Relaxed structures: Pnma Co2Si(001) on P3221 SiO2(10-10)

3 cells of Co2Si(001) on 2 of SiO2(10-10), with [100] along [1-210]; the film is strained by +1.6% and −1.9% in the plane and +0.5% along its normal. The learned potential PET-MAD placed the film on the substrate, for up to three pairs of terminations. DFT then relaxed up to 6 Å on each side of the interface, with the rest of the substrate held and the rest of the film rigid, and the same atoms of each slab alone.

The interface (48 Co, 60 O and 54 Si atoms), relaxed in r2SCAN+rVV10:
162
Lattice="4.874 0 0 0 10.7655 0 0 0 50.4" pbc="T T F"
O 4.473 4.505 7.69
O 4.473 9.888 7.69
Si 4.843 3.753 8.941
Si 4.843 9.136 8.941
O 4.135 2.419 9.483
O 4.135 7.802 9.483
O 1.075 4.196 10.037
O 1.075 9.578 10.037
O 2.128 1.178 10.627
O 2.128 6.56 10.627
Si 3.595 1.794 10.873
Si 3.595 7.177 10.873
Si 1.16 5.38 11.149
Si 1.16 10.763 11.149
O 4.555 0.599 11.38
O 4.555 5.982 11.38
O 3.562 2.972 11.975
O 3.562 8.355 11.975
O 1.696 4.76 12.532
O 1.696 10.143 12.532
Si 2.619 3.579 13.136
Si 2.619 8.961 13.136
O 1.676 2.396 13.7
O 1.676 7.778 13.7
O 3.544 4.193 14.3
O 3.544 9.575 14.3
O 4.529 1.19 14.869
O 4.529 6.573 14.869
Si 1.132 1.794 15.095
Si 1.132 7.177 15.095
Si 3.569 0 15.395
Si 3.569 5.383 15.395
O 2.092 0.604 15.621
O 2.092 5.987 15.621
O 1.107 2.984 16.189
O 1.107 8.367 16.189
O 4.112 4.779 16.787
O 4.112 10.161 16.787
Si 0.173 3.588 17.355
Si 0.173 8.971 17.355
O 4.112 2.398 17.923
O 4.112 7.781 17.923
O 1.107 4.193 18.521
O 1.107 9.575 18.521
O 2.092 1.19 19.09
O 2.092 6.573 19.09
Si 3.569 1.794 19.316
Si 3.569 7.177 19.316
Si 1.132 0 19.616
Si 1.132 5.383 19.616
O 4.529 0.604 19.842
O 4.529 5.987 19.842
O 3.544 2.984 20.41
O 3.544 8.367 20.41
O 1.675 4.779 21.008
O 1.675 10.161 21.008
Si 2.61 3.588 21.576
Si 2.61 8.971 21.576
O 1.675 2.398 22.145
O 1.675 7.781 22.145
O 3.544 4.193 22.742
O 3.544 9.575 22.742
O 4.529 1.19 23.311
O 4.529 6.573 23.311
Si 1.132 1.794 23.537
Si 1.132 7.177 23.537
Si 3.576 0.003 23.832
Si 3.565 5.39 23.832
O 2.081 5.972 24.038
O 2.098 0.604 24.054
O 1.059 2.95 24.668
O 1.107 8.353 24.656
O 4.107 4.793 25.229
O 4.183 10.202 25.215
Si 0.034 3.51 25.784
Si 0.079 8.897 25.782
O 3.813 2.352 26.139
O 3.883 7.709 26.069
O 0.875 3.951 27.095
O 2.063 6.293 27.222
O 0.757 9.233 27.199
O 2.421 0.276 27.284
Si 3.498 1.435 27.423
Si 3.408 7.129 27.491
O 0.046 0.89 27.994
Si 1.101 5.268 28.04
O 4.526 6.093 28.084
Si 1.183 10.451 28.241
O 3.219 8.361 28.547
O 3.045 2.377 28.681
Co 4.789 1.836 29.802
Co 4.642 5.151 29.931
Co 4.86 8.71 29.96
Si 2.303 1.847 30.138
Si 2.445 8.652 30.076
Si 2.352 5.171 30.228
Co 1.359 10.636 30.508
Co 1.207 7.002 31
Co 1.137 3.473 31.068
Co 3.701 10.588 31.218
Co 3.619 6.985 31.342
Co 3.612 3.439 31.378
Si 4.815 1.599 32.085
Si 4.811 5.232 32.212
Si 4.781 8.819 32.162
Co 2.256 1.605 32.409
Co 2.25 8.81 32.397
Co 2.238 5.205 32.514
Co 0.605 10.602 33.286
Co 0.576 3.396 33.382
Co 0.602 7.036 33.358
Si 2.874 3.391 33.648
Si 2.894 7.04 33.627
Si 2.9 10.591 33.587
Co 4.067 1.6 34.404
Co 4.055 5.222 34.427
Co 4.069 8.828 34.418
Co 1.633 8.813 34.849
Co 1.632 1.615 34.85
Co 1.625 5.218 34.877
Si 0.445 3.421 35.638
Si 0.445 7.009 35.638
Si 0.445 10.598 35.638
Co 3.027 3.423 35.933
Co 3.027 7.012 35.933
Co 3.027 10.6 35.933
Co 4.692 1.623 36.84
Co 4.692 5.212 36.84
Co 4.692 8.8 36.84
Si 2.401 1.626 37.135
Si 2.401 5.214 37.135
Si 2.401 8.803 37.135
Co 1.229 3.421 37.899
Co 1.229 7.009 37.899
Co 1.229 10.598 37.899
Co 3.669 3.421 38.331
Co 3.669 7.01 38.331
Co 3.669 10.598 38.331
Si 4.811 1.627 39.141
Si 4.811 5.215 39.141
Si 4.811 8.803 39.141
Co 2.236 1.627 39.432
Co 2.236 5.215 39.432
Co 2.236 8.804 39.432
Co 0.592 3.421 40.281
Co 0.592 7.009 40.281
Co 0.592 10.598 40.281
Si 2.943 3.422 40.55
Si 2.943 7.01 40.55
Si 2.943 10.599 40.55
Co 4.089 1.627 41.458
Co 4.089 5.215 41.458
Co 4.089 8.804 41.458
Co 1.625 1.626 41.808
Co 1.625 5.215 41.808
Co 1.625 8.803 41.808
Si 0.351 3.421 42.58
Si 0.351 7.01 42.58
Si 0.351 10.598 42.58
Co 2.876 3.419 42.747
Co 2.876 7.007 42.747
Co 2.876 10.596 42.747

The strained slab of Pnma Co2Si(001) alone (48 Co and 24 Si atoms), relaxed in r2SCAN+rVV10:
72
Lattice="4.874 0 0 0 10.7655 0 0 0 25.92" pbc="T T F"
Co 4.762 1.675 6.546
Co 4.761 5.263 6.546
Co 4.762 8.851 6.546
Si 2.404 1.675 6.718
Si 2.404 5.263 6.718
Si 2.404 8.852 6.718
Co 1.187 3.469 7.535
Co 1.187 7.057 7.535
Co 1.187 10.646 7.535
Co 3.581 3.469 7.819
Co 3.581 7.057 7.819
Co 3.581 10.646 7.819
Si 4.764 1.675 8.752
Si 4.764 5.263 8.752
Si 4.764 8.852 8.752
Co 2.238 1.675 9.034
Co 2.238 5.263 9.034
Co 2.238 8.852 9.033
Co 0.604 3.469 9.916
Co 0.604 7.057 9.916
Co 0.604 10.646 9.916
Si 2.905 3.469 10.182
Si 2.905 7.057 10.182
Si 2.905 10.646 10.182
Co 4.061 1.674 10.998
Co 4.061 5.263 10.998
Co 4.061 8.851 10.998
Co 1.629 1.675 11.437
Co 1.629 5.263 11.437
Co 1.629 8.852 11.437
Si 0.436 3.468 12.213
Si 0.436 7.056 12.213
Si 0.436 10.645 12.213
Co 3.017 3.47 12.508
Co 3.017 7.059 12.508
Co 3.017 10.647 12.508
Co 4.683 1.671 13.415
Co 4.683 5.259 13.415
Co 4.683 8.848 13.415
Si 2.392 1.673 13.71
Si 2.392 5.261 13.71
Si 2.392 8.85 13.71
Co 1.22 3.468 14.474
Co 1.22 7.056 14.474
Co 1.22 10.645 14.474
Co 3.66 3.468 14.906
Co 3.66 7.057 14.906
Co 3.66 10.645 14.906
Si 4.802 1.674 15.716
Si 4.802 5.262 15.716
Si 4.802 8.851 15.716
Co 2.227 1.674 16.007
Co 2.227 5.262 16.007
Co 2.227 8.851 16.007
Co 0.583 3.468 16.856
Co 0.583 7.056 16.856
Co 0.583 10.645 16.856
Si 2.934 3.469 17.125
Si 2.934 7.057 17.125
Si 2.934 10.646 17.125
Co 4.08 1.674 18.033
Co 4.08 5.263 18.033
Co 4.08 8.851 18.033
Co 1.616 1.673 18.383
Co 1.616 5.262 18.383
Co 1.616 8.85 18.383
Si 0.342 3.468 19.155
Si 0.342 7.057 19.155
Si 0.342 10.645 19.155
Co 2.866 3.466 19.323
Co 2.866 7.054 19.323
Co 2.866 10.643 19.323

The interface (48 Co, 60 O and 54 Si atoms), relaxed in r2SCAN+rVV10:
162
Lattice="4.874 0 0 0 10.7655 0 0 0 48" pbc="T T F"
O 0.984 3.945 6.744
O 0.984 9.328 6.744
O 2.753 0.761 6.982
O 2.753 6.143 6.982
Si 1.468 5.165 7.533
Si 1.468 10.547 7.533
O 0.406 1.032 7.839
Si 3.839 1.584 7.751
O 0.406 6.415 7.839
Si 3.839 6.967 7.751
O 3.558 2.802 8.695
O 3.558 8.185 8.695
O 1.97 4.863 9.097
O 1.97 10.246 9.097
Si 2.636 3.586 9.792
Si 2.636 8.969 9.792
O 1.626 2.47 10.367
O 1.626 7.852 10.367
O 3.572 4.16 10.979
O 3.572 9.543 10.979
O 4.532 1.18 11.502
O 4.532 6.563 11.502
Si 1.129 1.802 11.747
Si 1.129 7.185 11.747
Si 3.569 0 12.048
Si 3.569 5.383 12.048
O 2.092 0.604 12.273
O 2.092 5.987 12.273
O 1.107 2.984 12.842
O 1.107 8.367 12.842
O 4.112 4.779 13.44
O 4.112 10.161 13.44
Si 0.173 3.588 14.008
Si 0.173 8.971 14.008
O 4.112 2.398 14.576
O 4.112 7.781 14.576
O 1.107 4.193 15.174
O 1.107 9.575 15.174
O 2.092 1.19 15.743
O 2.092 6.573 15.743
Si 3.569 1.794 15.969
Si 3.569 7.177 15.969
Si 1.132 0 16.269
Si 1.132 5.383 16.269
O 4.529 0.604 16.494
O 4.529 5.987 16.494
O 3.544 2.984 17.063
O 3.544 8.367 17.063
O 1.675 4.779 17.661
O 1.675 10.161 17.661
Si 2.61 3.588 18.229
Si 2.61 8.971 18.229
O 1.675 2.398 18.797
O 1.675 7.781 18.797
O 3.544 4.193 19.395
O 3.544 9.575 19.395
O 4.529 1.19 19.964
O 4.529 6.573 19.964
Si 1.132 1.794 20.19
Si 1.132 7.177 20.19
Si 3.569 0 20.49
Si 3.569 5.383 20.49
O 2.092 0.604 20.715
O 2.092 5.987 20.715
O 1.107 2.984 21.284
O 1.107 8.367 21.284
O 4.1 4.763 21.884
O 4.113 10.175 21.88
Si 0.186 3.594 22.458
Si 0.217 9.026 22.453
O 4.175 2.382 23.074
O 4.178 7.887 23.133
O 1.2 9.697 23.529
O 1.149 4.25 23.58
O 2.126 6.685 24.127
O 2.203 1.155 24.405
Si 3.67 1.801 24.496
Si 3.606 7.241 24.488
Si 1.188 5.473 24.636
Si 1.203 10.709 24.782
O 4.563 6 24.921
O 4.639 0.634 25.045
O 3.616 3.073 25.5
O 3.595 8.304 25.704
O 1.825 4.94 26.019
O 1.572 9.846 26.092
Si 2.725 3.776 26.657
Si 2.603 8.832 26.915
O 1.592 2.67 27.279
O 1.811 7.358 27.306
Co 3.241 6.58 28.5
Si 0.62 2.944 28.647
Co 3.217 2.965 28.58
Si 0.779 6.754 28.592
Co 3.189 10.242 28.553
Si 0.853 10.258 28.797
Co 4.532 4.89 29.484
Co 4.503 8.443 29.541
Co 4.521 1.202 29.649
Co 2.038 4.845 29.798
Co 2.06 1.236 29.943
Co 2.053 8.43 29.921
Si 3.22 6.619 30.738
Si 3.208 3.071 30.805
Si 3.218 10.208 30.798
Co 0.704 3.063 31.008
Co 0.702 6.625 30.995
Co 0.686 10.194 31.091
Co 3.945 4.851 31.919
Co 3.917 8.406 31.937
Co 3.912 1.249 31.959
Si 1.337 1.261 32.215
Si 1.369 4.839 32.182
Si 1.347 8.399 32.222
Co 2.522 3.056 33.032
Co 2.519 6.617 33.011
Co 2.506 10.213 33.028
Co 0.09 3.044 33.432
Co 0.088 6.628 33.44
Co 0.075 10.216 33.467
Si 3.77 1.246 34.234
Si 3.77 4.834 34.234
Si 3.77 8.423 34.234
Co 1.478 1.248 34.529
Co 1.478 4.837 34.529
Co 1.478 8.425 34.529
Co 3.143 3.037 35.436
Co 3.143 6.626 35.436
Co 3.143 10.214 35.436
Si 0.852 3.039 35.732
Si 0.852 6.628 35.732
Si 0.852 10.216 35.732
Co 4.554 1.246 36.495
Co 4.554 4.835 36.495
Co 4.554 8.423 36.495
Co 2.12 1.246 36.927
Co 2.12 4.835 36.927
Co 2.12 8.423 36.927
Si 3.262 3.04 37.738
Si 3.262 6.629 37.738
Si 3.262 10.217 37.738
Co 0.687 3.04 38.028
Co 0.687 6.629 38.028
Co 0.687 10.217 38.028
Co 3.917 1.246 38.877
Co 3.917 4.834 38.877
Co 3.917 8.423 38.877
Si 1.394 1.247 39.146
Si 1.394 4.835 39.146
Si 1.394 8.424 39.146
Co 2.539 3.041 40.054
Co 2.539 6.629 40.054
Co 2.539 10.218 40.054
Co 0.076 3.04 40.404
Co 0.076 6.628 40.404
Co 0.076 10.217 40.404
Si 3.676 1.246 41.176
Si 3.676 4.835 41.176
Si 3.676 8.423 41.176
Co 1.327 1.244 41.344
Co 1.327 4.832 41.344
Co 1.327 8.421 41.344
